Relaxed structures: LaV6Sn6

In LaV6Sn6, one Sn atom in 18 (site 1 of 3) was replaced by Ge or Sb. All runs used one cell of 39 atoms, in which the atoms and the lattice relaxed.

LaV6Sn6 (P6/mmm), relaxed in r2SCAN:
{"group": "P6/mmm", "cell": {"a": 5.539, "c": 9.263}, "sites": [["La", "1a", 0, 0, 0], ["Sn", "2c", "1/3", "2/3", 0], ["Sn", "2d", "1/3", "2/3", 0.5], ["Sn", "2e", 0, 0, 0.3366], ["V", "6i", 0, 0.5, 0.2502]]}

LaV6Sn6 (P6/mmm), relaxed in r2SCAN+rVV10+SOC:
{"group": "P6/mmm", "cell": {"a": 5.519, "c": 9.231}, "sites": [["La", "1a", 0, 0, 0], ["Sn", "2c", "1/3", "2/3", 0], ["Sn", "2d", "1/3", "2/3", 0.5], ["Sn", "2e", 0, 0, 0.3367], ["V", "6i", 0, 0.5, 0.2502]]}

LaV6Sn6 (P6/mmm), relaxed in HSE06:
{"group": "P6/mmm", "cell": {"a": 5.496, "c": 9.255}, "sites": [["La", "1a", 0, 0, 0], ["Sn", "2c", "1/3", "2/3", 0], ["Sn", "2d", "1/3", "2/3", 0.5], ["Sn", "2e", 0, 0, 0.3351], ["V", "6i", 0, 0.5, 0.2501]]}

LaV6Sn6 (P6/mmm), relaxed in HSEsol:
{"group": "P6/mmm", "cell": {"a": 5.449, "c": 9.174}, "sites": [["La", "1a", 0, 0, 0], ["Sn", "2c", "1/3", "2/3", 0], ["Sn", "2d", "1/3", "2/3", 0.5], ["Sn", "2e", 0, 0, 0.3351], ["V", "6i", 0, 0.5, 0.2502]]}

Ge substituting for Sn (site 1 of 3) in LaV6Sn6 (P6/mmm), 1 in 18, relaxed in r2SCAN:
{"group": "P-62m", "cell": {"a": 9.573, "c": 9.217}, "sites": [["Ge", "1a", 0, 0, 0], ["La", "3f", 0, 0.6724, 0], ["Sn", "1b", 0, 0, 0.5], ["Sn", "2c", "1/3", "2/3", 0], ["Sn", "2d", "1/3", "2/3", 0.5], ["Sn", "3f", 0, 0.3359, 0], ["Sn", "3g", 0, 0.3306, 0.5], ["Sn", "6i", 0, 0.6665, 0.3374], ["V", "6i", 0, 0.1603, 0.2444], ["V", "12l", 0.1689, 0.5022, 0.2499]]}

Ge substituting for Sn (site 1 of 3) in LaV6Sn6 (P6/mmm), 1 in 18, relaxed in PBEsol:
{"group": "P-62m", "cell": {"a": 9.488, "c": 9.145}, "sites": [["Ge", "1a", 0, 0, 0], ["La", "3f", 0, 0.6721, 0], ["Sn", "1b", 0, 0, 0.5], ["Sn", "2c", "1/3", "2/3", 0], ["Sn", "2d", "1/3", "2/3", 0.5], ["Sn", "3f", 0, 0.3354, 0], ["Sn", "3g", 0, 0.3305, 0.5], ["Sn", "6i", 0, 0.6665, 0.337], ["V", "6i", 0, 0.1606, 0.2442], ["V", "12l", 0.1685, 0.5018, 0.2497]]}

Ge substituting for Sn (site 1 of 3) in LaV6Sn6 (P6/mmm), 1 in 18, relaxed in r2SCAN+rVV10+SOC:
{"group": "P-62m", "cell": {"a": 9.537, "c": 9.186}, "sites": [["Ge", "1a", 0, 0, 0], ["La", "3f", 0, 0.6723, 0], ["Sn", "1b", 0, 0, 0.5], ["Sn", "2c", "1/3", "2/3", 0], ["Sn", "2d", "1/3", "2/3", 0.5], ["Sn", "3f", 0, 0.3358, 0], ["Sn", "3g", 0, 0.3306, 0.5], ["Sn", "6i", 0, 0.6665, 0.3374], ["V", "6i", 0, 0.1608, 0.2445], ["V", "12l", 0.1684, 0.5017, 0.2499]]}

Ge substituting for Sn (site 1 of 3) in LaV6Sn6 (P6/mmm), 1 in 18, relaxed in HSE06:
{"group": "P-62m", "cell": {"a": 9.498, "c": 9.21}, "sites": [["Ge", "1a", 0, 0, 0], ["La", "3f", 0, 0.6722, 0], ["Sn", "1b", 0, 0, 0.5], ["Sn", "2c", "1/3", "2/3", 0], ["Sn", "2d", "1/3", "2/3", 0.5], ["Sn", "3f", 0, 0.3356, 0], ["Sn", "3g", 0, 0.3308, 0.5], ["Sn", "6i", 0, 0.6665, 0.3359], ["V", "6i", 0, 0.1601, 0.2446], ["V", "12l", 0.1693, 0.5026, 0.2498]]}

Ge substituting for Sn (site 1 of 3) in LaV6Sn6 (P6/mmm), 1 in 18, relaxed in HSEsol:
{"group": "P-62m", "cell": {"a": 9.417, "c": 9.129}, "sites": [["Ge", "1a", 0, 0, 0], ["La", "3f", 0, 0.672, 0], ["Sn", "1b", 0, 0, 0.5], ["Sn", "2c", "1/3", "2/3", 0], ["Sn", "2d", "1/3", "2/3", 0.5], ["Sn", "3f", 0, 0.3354, 0], ["Sn", "3g", 0, 0.3307, 0.5], ["Sn", "6i", 0, 0.6665, 0.3358], ["V", "6i", 0, 0.1604, 0.2448], ["V", "12l", 0.1689, 0.5022, 0.25]]}

Sb substituting for Sn (site 1 of 3) in LaV6Sn6 (P6/mmm), 1 in 18, relaxed in r2SCAN:
{"group": "P-62m", "cell": {"a": 9.601, "c": 9.241}, "sites": [["La", "3f", 0, 0.6687, 0], ["Sb", "1a", 0, 0, 0], ["Sn", "1b", 0, 0, 0.5], ["Sn", "2c", "1/3", "2/3", 0], ["Sn", "2d", "1/3", "2/3", 0.5], ["Sn", "3f", 0, 0.3371, 0], ["Sn", "3g", 0, 0.3328, 0.5], ["Sn", "6i", 0, 0.6666, 0.3382], ["V", "6i", 0, 0.167, 0.2485], ["V", "12l", 0.1668, 0.4999, 0.25]]}

Sb substituting for Sn (site 1 of 3) in LaV6Sn6 (P6/mmm), 1 in 18, relaxed in PBEsol:
{"group": "P-62m", "cell": {"a": 9.516, "c": 9.168}, "sites": [["La", "3f", 0, 0.6686, 0], ["Sb", "1a", 0, 0, 0], ["Sn", "1b", 0, 0, 0.5], ["Sn", "2c", "1/3", "2/3", 0], ["Sn", "2d", "1/3", "2/3", 0.5], ["Sn", "3f", 0, 0.3368, 0], ["Sn", "3g", 0, 0.3327, 0.5], ["Sn", "6i", 0, 0.6666, 0.3376], ["V", "6i", 0, 0.1669, 0.2483], ["V", "12l", 0.1669, 0.4999, 0.2499]]}

Sb substituting for Sn (site 1 of 3) in LaV6Sn6 (P6/mmm), 1 in 18, relaxed in r2SCAN+rVV10+SOC:
{"group": "P-62m", "cell": {"a": 9.565, "c": 9.21}, "sites": [["La", "3f", 0, 0.6686, 0], ["Sb", "1a", 0, 0, 0], ["Sn", "1b", 0, 0, 0.5], ["Sn", "2c", "1/3", "2/3", 0], ["Sn", "2d", "1/3", "2/3", 0.5], ["Sn", "3f", 0, 0.337, 0], ["Sn", "3g", 0, 0.3328, 0.5], ["Sn", "6i", 0, 0.6666, 0.3381], ["V", "6i", 0, 0.1669, 0.2486], ["V", "12l", 0.1668, 0.4999, 0.2501]]}

Sb substituting for Sn (site 1 of 3) in LaV6Sn6 (P6/mmm), 1 in 18, relaxed in HSE06:
{"group": "P-62m", "cell": {"a": 9.525, "c": 9.228}, "sites": [["La", "3f", 0, 0.6689, 0], ["Sb", "1a", 0, 0, 0], ["Sn", "1b", 0, 0, 0.5], ["Sn", "2c", "1/3", "2/3", 0], ["Sn", "2d", "1/3", "2/3", 0.5], ["Sn", "3f", 0, 0.3371, 0], ["Sn", "3g", 0, 0.3329, 0.5], ["Sn", "6i", 0, 0.6666, 0.3377], ["V", "6i", 0, 0.1669, 0.2481], ["V", "12l", 0.1668, 0.4999, 0.2498]]}

Sb substituting for Sn (site 1 of 3) in LaV6Sn6 (P6/mmm), 1 in 18, relaxed in HSEsol:
{"group": "P-62m", "cell": {"a": 9.445, "c": 9.146}, "sites": [["La", "3f", 0, 0.6687, 0], ["Sb", "1a", 0, 0, 0], ["Sn", "1b", 0, 0, 0.5], ["Sn", "2c", "1/3", "2/3", 0], ["Sn", "2d", "1/3", "2/3", 0.5], ["Sn", "3f", 0, 0.337, 0], ["Sn", "3g", 0, 0.3329, 0.5], ["Sn", "6i", 0, 0.6666, 0.3377], ["V", "6i", 0, 0.1669, 0.2482], ["V", "12l", 0.1669, 0.5, 0.2499]]}
